Relaxed structures: Fm-3m LiF(100) on I41/amd CaCrO4(101)

9 cells of LiF(100) on 2 of CaCrO4(101), with [013] along [1-1-1]; the film is strained by +2.3% and −4.8% in the plane and +1.0% along its normal. The learned potential PET-MAD placed the film on the substrate, for up to three pairs of terminations. DFT then relaxed up to 6 Å on each side of the interface, with the rest of the substrate held and the rest of the film rigid, and the same atoms of each slab alone.

The interface (16 Ca, 16 Cr, 81 F, 81 Li and 64 O atoms), relaxed in r2SCAN+rVV10:
258
Lattice="5.9858 0 0 -2.7164 11.5164 0 0 0 50.4" pbc="T T F"
Ca 0.833 0.633 7.441
O 5.141 2.215 7.416
O 3.517 4.336 7.41
Ca 2.468 6.392 7.441
O 0.79 7.973 7.416
O -0.834 10.094 7.41
O 0.614 5 7.933
O 2.249 10.758 7.933
O 2.549 1.915 8.079
Cr 3.867 2.924 8.147
O -1.802 7.673 8.079
Cr -0.484 8.682 8.147
Cr 0.825 5.148 9.527
Cr 2.46 10.907 9.527
O 0.512 0.386 9.661
O 2.146 6.144 9.661
O 4.126 3.127 9.759
O -0.225 8.885 9.759
O 1.078 3.697 10.245
O 2.713 9.456 10.245
O 3.856 0.032 10.254
O -0.495 5.791 10.254
Ca 2.226 1.683 10.634
Ca 3.861 7.441 10.634
Ca -0.826 3.901 11.81
Ca 0.809 9.659 11.81
O 0.291 1.861 12.241
O 3.505 5.53 12.241
O 1.926 7.62 12.241
O -0.846 11.288 12.241
O 3.284 2.482 12.565
O -1.067 8.24 12.565
O 0.871 5.181 12.909
O 2.505 10.939 12.909
Cr 0.553 0.418 13.004
Cr 2.188 6.176 13.004
Cr 3.546 2.679 14.186
Cr -0.805 8.438 14.186
O 4.863 3.675 14.281
O 0.512 9.433 14.281
O 0.815 0.616 14.624
O 2.45 6.374 14.624
O 3.808 1.236 14.949
O 2.229 3.325 14.949
O -0.543 6.994 14.949
O -2.122 9.084 14.949
Ca 0.553 4.941 15.368
Ca 2.188 10.699 15.368
Ca 1.911 1.444 16.549
Ca 3.546 7.202 16.549
O 0.235 3.06 16.968
O 4.642 5.149 16.968
O 1.87 8.818 16.968
O 0.291 10.907 16.968
O 0.015 0.011 17.293
O 1.649 5.769 17.293
O 3.587 2.711 17.636
O -0.764 8.469 17.636
Cr 4.904 3.706 17.731
Cr 0.553 9.464 17.731
Cr 0.277 0.209 18.913
Cr 1.911 5.967 18.913
O 1.593 1.204 19.008
O 3.228 6.962 19.008
O -0.82 3.904 19.352
O 0.815 9.662 19.352
O 4.945 0.855 19.676
O 2.173 4.524 19.676
O 0.594 6.613 19.676
O -2.178 10.282 19.676
Ca 3.269 2.473 20.086
Ca -1.062 8.238 20.118
Ca 0.252 4.718 21.267
Ca 1.904 10.48 21.289
O 2.982 0.609 21.725
O 1.39 2.682 21.692
O -1.396 6.36 21.672
O 3.044 8.468 21.676
O 4.338 3.28 22.018
O 0.026 9.036 22.163
O 0.347 0.243 22.307
O 1.937 6.045 22.259
Cr 1.652 1.248 22.44
Cr 3.272 7.013 22.403
Cr 4.523 3.487 23.631
O -0.135 4.463 23.765
Cr 0.318 9.226 23.764
O 1.655 10.202 23.843
O 1.842 1.429 24.045
O 3.492 7.176 23.996
O 3.215 4.187 24.296
O 4.775 2.063 24.399
Ca 1.581 5.761 24.537
O 0.612 7.809 24.525
O -0.922 9.956 24.535
Ca 0.026 0.038 24.604
Li 3.421 2.042 26.28
F 0.379 5.249 26.6
Li 4.489 5.885 26.745
F 2.606 6.47 26.651
Li 3.183 8.443 26.706
Li -0.478 9.774 26.669
F -2.32 10.477 26.749
F 5.289 1.293 26.83
Li -0.216 3.28 26.815
Li 0.764 7.357 26.846
F 2.841 0.17 26.864
F 1.61 2.691 26.878
F 3.999 3.935 26.913
F -1.034 7.833 26.887
F 1.383 9.147 26.915
Li 2.209 4.472 27.032
Li 1.142 0.875 27.123
Li 1.841 10.988 27.101
F 4.479 5.888 28.813
F 0.845 7.158 28.823
Li -0.992 7.831 28.822
Li 2.851 0.163 28.918
F 1.028 0.777 28.946
Li 5.179 1.439 28.894
Li 1.622 2.695 28.912
F -0.198 3.334 28.859
Li 3.969 3.924 28.853
F 2.123 4.631 28.879
Li 0.297 5.264 28.879
Li 2.67 6.546 28.854
F 3.184 8.452 28.856
Li 1.367 9.083 28.876
F -0.443 9.757 28.869
Li -2.236 10.347 28.911
F 1.942 11.016 28.943
F 3.402 2.048 28.969
F 2.841 0.129 30.916
Li 1.029 0.777 30.918
F 5.21 1.422 30.914
Li 3.394 2.058 30.908
F 1.577 2.711 30.907
Li -0.234 3.336 30.898
F 3.944 3.989 30.888
Li 2.127 4.62 30.894
F 0.306 5.263 30.874
Li 4.475 5.896 30.874
F 2.662 6.536 30.872
Li 0.844 7.174 30.883
F -0.967 7.808 30.869
Li 3.204 8.447 30.885
F 1.387 9.081 30.885
Li -0.422 9.73 30.888
F -2.236 10.361 30.901
Li 1.939 11.013 30.914
Li 2.843 0.137 32.902
F 1.029 0.776 32.902
Li 5.202 1.416 32.902
F 3.388 2.056 32.902
Li 1.574 2.696 32.902
F -0.239 3.336 32.902
Li 3.933 3.975 32.902
F 2.119 4.615 32.902
Li 0.305 5.255 32.902
F 4.478 5.895 32.902
Li 2.664 6.535 32.902
F 0.85 7.174 32.902
Li -0.963 7.814 32.902
F 3.209 8.454 32.902
Li 1.395 9.094 32.902
F -0.418 9.733 32.902
Li -2.232 10.373 32.902
F 1.94 11.013 32.902
F 2.843 0.137 34.905
Li 1.029 0.776 34.905
F 5.202 1.416 34.905
Li 3.388 2.056 34.905
F 1.574 2.696 34.905
Li -0.239 3.336 34.905
F 3.933 3.975 34.905
Li 2.119 4.615 34.905
F 0.305 5.255 34.905
Li 4.478 5.895 34.905
F 2.664 6.535 34.905
Li 0.85 7.174 34.905
F -0.963 7.814 34.905
Li 3.209 8.454 34.905
F 1.395 9.094 34.905
Li -0.418 9.733 34.905
F -2.232 10.373 34.905
Li 1.94 11.013 34.905
Li 2.843 0.137 36.908
F 1.029 0.776 36.908
Li 5.202 1.416 36.908
F 3.388 2.056 36.908
Li 1.574 2.696 36.908
F -0.239 3.336 36.908
Li 3.933 3.975 36.908
F 2.119 4.615 36.908
Li 0.305 5.255 36.908
F 4.478 5.895 36.908
Li 2.664 6.535 36.908
F 0.85 7.174 36.908
Li -0.963 7.814 36.908
F 3.209 8.454 36.908
Li 1.395 9.094 36.908
F -0.418 9.733 36.908
Li -2.232 10.373 36.908
F 1.94 11.013 36.908
F 2.843 0.137 38.911
Li 1.029 0.776 38.911
F 5.202 1.416 38.911
Li 3.388 2.056 38.911
F 1.574 2.696 38.911
Li -0.239 3.336 38.911
F 3.933 3.975 38.911
Li 2.119 4.615 38.911
F 0.305 5.255 38.911
Li 4.478 5.895 38.911
F 2.664 6.535 38.911
Li 0.85 7.174 38.911
F -0.963 7.814 38.911
Li 3.209 8.454 38.911
F 1.395 9.094 38.911
Li -0.418 9.733 38.911
F -2.232 10.373 38.911
Li 1.94 11.013 38.911
Li 2.846 0.139 40.923
F 1.032 0.776 40.916
Li 5.205 1.419 40.923
F 3.39 2.056 40.916
Li 1.578 2.698 40.923
F -0.237 3.336 40.916
Li 3.936 3.978 40.923
F 2.121 4.615 40.916
Li 0.309 5.258 40.923
F 4.48 5.895 40.916
Li 2.667 6.537 40.923
F 0.853 7.175 40.916
Li -0.96 7.817 40.923
F 3.211 8.454 40.916
Li 1.399 9.096 40.923
F -0.416 9.734 40.916
Li -2.229 10.376 40.923
F 1.942 11.013 40.916
Li 1.032 0.775 42.872
Li 3.39 2.054 42.872
Li -0.237 3.334 42.872
Li 2.121 4.613 42.872
Li 4.48 5.893 42.872
Li 0.853 7.173 42.872
Li 3.211 8.452 42.872
Li -0.416 9.732 42.872
Li 1.942 11.011 42.872
F 2.846 0.137 42.954
F 5.205 1.417 42.954
F 1.577 2.696 42.954
F 3.936 3.976 42.954
F 0.309 5.256 42.954
F 2.667 6.535 42.954
F -0.96 7.815 42.954
F 1.399 9.094 42.954
F -2.229 10.374 42.954

The strained slab of Fm-3m LiF(100) alone (81 F and 81 Li atoms), relaxed in r2SCAN+rVV10:
162
Lattice="5.9858 0 0 -2.7164 11.5164 0 0 0 30.24" pbc="T T F"
F 2.84 0.133 7.083
Li 1.026 0.771 7.142
F 5.198 1.413 7.083
Li 3.384 2.049 7.144
F 1.571 2.692 7.083
Li -0.242 3.33 7.142
F 3.929 3.972 7.084
Li 2.115 4.609 7.143
F 0.302 5.251 7.082
Li 4.474 5.89 7.142
F 2.66 6.531 7.083
Li 0.847 7.169 7.142
F -0.967 7.811 7.082
Li 3.205 8.448 7.143
F 1.392 9.09 7.083
Li -0.422 9.728 7.142
F -2.235 10.37 7.083
Li 1.936 11.008 7.143
Li 2.838 0.132 9.099
F 1.026 0.773 9.11
Li 5.197 1.411 9.098
F 3.384 2.052 9.11
Li 1.57 2.69 9.099
F -0.243 3.332 9.11
Li 3.928 3.973 9.094
F 2.115 4.612 9.109
Li 0.301 5.25 9.098
F 4.474 5.891 9.109
Li 2.659 6.53 9.098
F 0.847 7.171 9.109
Li -0.967 7.81 9.098
F 3.205 8.451 9.109
Li 1.391 9.089 9.098
F -0.422 9.73 9.11
Li -2.236 10.369 9.098
F 1.937 11.01 9.11
F 2.839 0.134 11.113
Li 1.025 0.773 11.114
F 5.198 1.413 11.113
Li 3.384 2.052 11.113
F 1.57 2.693 11.113
Li -0.244 3.332 11.113
F 3.929 3.973 11.113
Li 2.115 4.611 11.113
F 0.302 5.252 11.113
Li 4.473 5.89 11.113
F 2.66 6.532 11.113
Li 0.846 7.17 11.114
F -0.967 7.811 11.113
Li 3.204 8.45 11.114
F 1.392 9.091 11.113
Li -0.423 9.729 11.113
F -2.236 10.37 11.113
Li 1.936 11.009 11.114
Li 2.839 0.134 13.119
F 1.025 0.774 13.119
Li 5.198 1.414 13.119
F 3.384 2.053 13.119
Li 1.57 2.693 13.119
F -0.243 3.333 13.119
Li 3.929 3.973 13.119
F 2.115 4.613 13.119
Li 0.302 5.252 13.119
F 4.474 5.892 13.119
Li 2.66 6.532 13.119
F 0.847 7.172 13.119
Li -0.967 7.812 13.119
F 3.205 8.451 13.119
Li 1.391 9.091 13.119
F -0.422 9.731 13.119
Li -2.236 10.371 13.119
F 1.936 11.011 13.119
F 2.839 0.134 15.122
Li 1.025 0.774 15.122
F 5.198 1.414 15.122
Li 3.384 2.053 15.122
F 1.57 2.693 15.122
Li -0.243 3.333 15.122
F 3.929 3.973 15.122
Li 2.115 4.613 15.122
F 0.302 5.252 15.122
Li 4.474 5.892 15.122
F 2.66 6.532 15.122
Li 0.847 7.172 15.122
F -0.967 7.812 15.122
Li 3.205 8.451 15.122
F 1.391 9.091 15.122
Li -0.422 9.731 15.122
F -2.236 10.371 15.122
Li 1.936 11.011 15.122
Li 2.839 0.134 17.125
F 1.025 0.774 17.125
Li 5.198 1.414 17.125
F 3.384 2.053 17.125
Li 1.57 2.693 17.125
F -0.243 3.333 17.125
Li 3.929 3.973 17.125
F 2.115 4.613 17.125
Li 0.302 5.252 17.125
F 4.474 5.892 17.125
Li 2.66 6.532 17.125
F 0.847 7.172 17.125
Li -0.967 7.812 17.125
F 3.205 8.451 17.125
Li 1.391 9.091 17.125
F -0.422 9.731 17.125
Li -2.236 10.371 17.125
F 1.936 11.011 17.125
F 2.839 0.134 19.128
Li 1.025 0.774 19.128
F 5.198 1.414 19.128
Li 3.384 2.053 19.128
F 1.57 2.693 19.128
Li -0.243 3.333 19.128
F 3.929 3.973 19.128
Li 2.115 4.613 19.128
F 0.302 5.252 19.128
Li 4.474 5.892 19.128
F 2.66 6.532 19.128
Li 0.847 7.172 19.128
F -0.967 7.812 19.128
Li 3.205 8.451 19.128
F 1.391 9.091 19.128
Li -0.422 9.731 19.128
F -2.236 10.371 19.128
Li 1.936 11.011 19.128
Li 2.842 0.137 21.14
F 1.028 0.774 21.132
Li 5.201 1.416 21.14
F 3.386 2.054 21.132
Li 1.574 2.696 21.14
F -0.241 3.333 21.132
Li 3.932 3.975 21.14
F 2.117 4.613 21.132
Li 0.305 5.255 21.14
F 4.476 5.893 21.132
Li 2.663 6.535 21.14
F 0.849 7.172 21.132
Li -0.964 7.814 21.14
F 3.207 8.452 21.132
Li 1.395 9.094 21.14
F -0.42 9.731 21.132
Li -2.232 10.373 21.14
F 1.938 11.011 21.132
Li 1.028 0.772 23.089
Li 3.386 2.052 23.089
Li -0.241 3.331 23.089
Li 2.117 4.611 23.089
Li 4.476 5.89 23.089
Li 0.849 7.17 23.089
Li 3.207 8.45 23.089
Li -0.42 9.729 23.089
Li 1.939 11.009 23.089
F 2.842 0.135 23.171
F 5.201 1.414 23.171
F 1.574 2.694 23.171
F 3.932 3.973 23.171
F 0.305 5.253 23.171
F 2.663 6.533 23.171
F -0.964 7.812 23.171
F 1.395 9.092 23.171
F -2.233 10.371 23.171

The interface (16 Ca, 16 Cr, 81 F, 81 Li and 64 O atoms), relaxed in r2SCAN+rVV10:
258
Lattice="5.9858 0 0 -2.7164 11.5164 0 0 0 53.76" pbc="T T F"
O 0.508 4.912 7.348
O 2.143 10.671 7.348
Cr 0.782 5.115 8.881
Cr 2.417 10.874 8.881
O 0.438 0.337 9.074
O 2.073 6.095 9.074
O 1.036 3.635 9.648
O 2.671 9.393 9.648
O 3.777 -0.001 9.65
O -0.574 5.757 9.65
Ca 2.052 1.549 10.055
Ca 3.687 7.307 10.055
Ca -0.735 3.968 11.275
Ca 0.899 9.726 11.275
O 0.259 1.831 11.676
O 3.468 5.504 11.678
O 1.893 7.589 11.676
O -0.883 11.262 11.678
O 3.294 2.49 11.944
O -1.057 8.248 11.944
Cr 0.533 0.401 12.421
O 0.862 5.171 12.357
Cr 2.167 6.16 12.421
O 2.496 10.93 12.357
Cr 3.53 2.668 13.567
Cr -0.821 8.426 13.567
O 4.832 3.653 13.684
O 0.481 9.411 13.684
O 0.815 0.616 14.011
O 2.45 6.374 14.011
O 3.808 1.236 14.335
O 2.229 3.325 14.335
O -0.543 6.994 14.335
O -2.122 9.084 14.335
Ca 0.553 4.941 14.754
Ca 2.188 10.699 14.754
Ca 1.911 1.444 15.936
Ca 3.546 7.202 15.936
O 0.235 3.06 16.355
O 4.642 5.149 16.355
O 1.87 8.818 16.355
O 0.291 10.907 16.355
O 0.015 0.011 16.679
O 1.649 5.769 16.679
O 3.587 2.711 17.023
O -0.764 8.469 17.023
Cr 4.904 3.706 17.117
Cr 0.553 9.464 17.117
Cr 0.277 0.209 18.299
Cr 1.911 5.967 18.299
O 1.593 1.204 18.394
O 3.228 6.962 18.394
O -0.82 3.904 18.738
O 0.815 9.662 18.738
O 4.945 0.855 19.062
O 2.173 4.524 19.062
O 0.594 6.613 19.062
O -2.178 10.282 19.062
Ca 3.269 2.47 19.481
Ca -1.082 8.229 19.481
Ca 0.276 4.732 20.663
Ca 1.911 10.49 20.663
O 2.952 0.589 21.082
O 1.373 2.679 21.082
O -1.399 6.347 21.082
O 3.007 8.437 21.082
O 4.366 3.299 21.406
O 0.015 9.057 21.406
O 0.352 0.268 21.744
O 1.983 6.019 21.721
Cr 3.285 7.005 21.845
Cr 1.657 1.252 21.858
Cr 4.66 3.508 22.996
O -0.009 4.483 23.043
Cr 0.298 9.284 22.994
O 1.594 10.286 23.048
O 1.91 1.443 23.477
O 3.523 7.184 23.465
O 0.588 7.858 23.739
O -1.011 9.928 23.734
O 4.932 2.085 23.759
O 3.379 4.179 23.762
Ca 1.577 5.712 24.12
Ca 3.202 11.466 24.148
Ca 3.198 2.406 25.437
Ca -1.226 8.124 25.356
O -0.229 6.03 25.654
O 2.998 9.627 25.684
O 4.202 0.293 25.827
O 1.452 3.972 25.786
O 0.354 9.365 26.343
O 4.806 3.598 26.477
Cr 0.09 4.631 26.537
Cr 1.693 10.283 26.526
O 0.421 5.038 28.019
O 2.054 10.39 28.052
F 1.537 1.343 30.279
F 3.884 2.618 30.29
F 2.622 5.166 30.286
Li 0.795 5.789 30.266
F -1.02 6.461 30.286
F 1.351 7.738 30.254
F 3.719 9.019 30.28
Li 1.902 9.691 30.259
F 0.076 10.315 30.304
F 5.167 0.103 30.388
Li 3.35 0.701 30.401
Li -0.283 1.981 30.417
Li 2.073 3.261 30.399
F 0.257 3.856 30.394
Li 4.439 4.53 30.371
Li 3.156 7.098 30.377
Li -0.454 8.383 30.369
Li -1.736 10.944 30.383
Li 5.157 0.052 32.344
Li 1.529 1.34 32.349
Li 3.893 2.623 32.348
Li 0.263 3.909 32.345
F 4.426 4.544 32.34
Li 2.612 5.185 32.321
F 0.808 5.826 32.322
Li -1.001 6.456 32.314
F 3.164 7.101 32.323
Li 1.351 7.74 32.301
F -0.462 8.377 32.323
Li 3.704 9.022 32.315
F 1.898 9.652 32.324
Li 0.092 10.292 32.323
F -1.723 10.936 32.344
F 3.338 0.708 32.351
F -0.282 1.98 32.367
F 2.083 3.255 32.35
F 5.159 0.056 34.345
Li 3.345 0.699 34.349
F 1.532 1.34 34.349
F 3.891 2.623 34.349
Li 2.077 3.264 34.349
F 0.263 3.906 34.344
Li 4.433 4.546 34.344
F 2.619 5.184 34.34
Li 0.808 5.827 34.338
F -1.007 6.462 34.336
Li 3.166 7.101 34.337
F 1.352 7.739 34.335
Li -0.46 8.377 34.337
F 3.712 9.016 34.337
Li 1.898 9.652 34.338
F 0.086 10.294 34.34
Li -1.728 10.933 34.345
Li -0.282 1.981 34.351
Li 5.159 0.062 36.347
F 3.346 0.702 36.347
Li 1.532 1.341 36.347
F -0.282 1.981 36.347
Li 3.89 2.621 36.347
F 2.077 3.261 36.347
Li 0.263 3.901 36.347
F 4.435 4.54 36.347
Li 2.622 5.18 36.347
F 0.808 5.82 36.347
Li -1.006 6.46 36.347
F 3.167 7.1 36.347
Li 1.353 7.739 36.347
F -0.461 8.379 36.347
Li 3.711 9.019 36.347
F 1.898 9.659 36.347
Li 0.084 10.299 36.347
F -1.729 10.938 36.347
F 5.159 0.062 38.35
Li 3.346 0.702 38.35
F 1.532 1.341 38.35
Li -0.282 1.981 38.35
F 3.89 2.621 38.35
Li 2.077 3.261 38.35
F 0.263 3.901 38.35
Li 4.435 4.54 38.35
F 2.622 5.18 38.35
Li 0.808 5.82 38.35
F -1.006 6.46 38.35
Li 3.167 7.1 38.35
F 1.353 7.739 38.35
Li -0.461 8.379 38.35
F 3.711 9.019 38.35
Li 1.898 9.659 38.35
F 0.084 10.299 38.35
Li -1.729 10.938 38.35
Li 5.159 0.062 40.353
F 3.346 0.702 40.353
Li 1.532 1.341 40.353
F -0.282 1.981 40.353
Li 3.89 2.621 40.353
F 2.077 3.261 40.353
Li 0.263 3.901 40.353
F 4.435 4.54 40.353
Li 2.622 5.18 40.353
F 0.808 5.82 40.353
Li -1.006 6.46 40.353
F 3.167 7.1 40.353
Li 1.353 7.739 40.353
F -0.461 8.379 40.353
Li 3.711 9.019 40.353
F 1.898 9.659 40.353
Li 0.084 10.299 40.353
F -1.729 10.938 40.353
F 5.159 0.062 42.357
Li 3.346 0.702 42.357
F 1.532 1.341 42.357
Li -0.282 1.981 42.357
F 3.89 2.621 42.357
Li 2.077 3.261 42.357
F 0.263 3.901 42.357
Li 4.435 4.54 42.357
F 2.622 5.18 42.357
Li 0.808 5.82 42.357
F -1.006 6.46 42.357
Li 3.167 7.1 42.357
F 1.353 7.739 42.357
Li -0.461 8.379 42.357
F 3.711 9.019 42.357
Li 1.898 9.659 42.357
F 0.084 10.299 42.357
Li -1.729 10.938 42.357
Li 5.163 0.064 44.368
F 3.348 0.702 44.361
Li 1.535 1.344 44.368
F -0.28 1.981 44.361
Li 3.894 2.623 44.368
F 2.079 3.261 44.361
Li 0.267 3.903 44.368
F 4.438 4.541 44.361
Li 2.625 5.183 44.368
F 0.81 5.82 44.361
Li -1.002 6.462 44.368
F 3.169 7.1 44.361
Li 1.356 7.742 44.368
F -0.458 8.38 44.361
Li 3.715 9.022 44.368
F 1.9 9.659 44.361
Li 0.088 10.301 44.368
F -1.727 10.939 44.361
Li 3.348 0.7 46.318
Li -0.279 1.979 46.318
Li 2.079 3.259 46.318
Li 4.438 4.539 46.318
Li 0.81 5.818 46.318
Li 3.169 7.098 46.318
Li -0.458 8.377 46.318
Li 1.9 9.657 46.318
Li -1.727 10.937 46.318
F 5.162 0.062 46.399
F 1.535 1.342 46.399
F 3.894 2.622 46.399
F 0.266 3.901 46.399
F 2.625 5.181 46.399
F -1.002 6.461 46.399
F 1.356 7.74 46.399
F 3.715 9.02 46.399
F 0.088 10.299 46.399
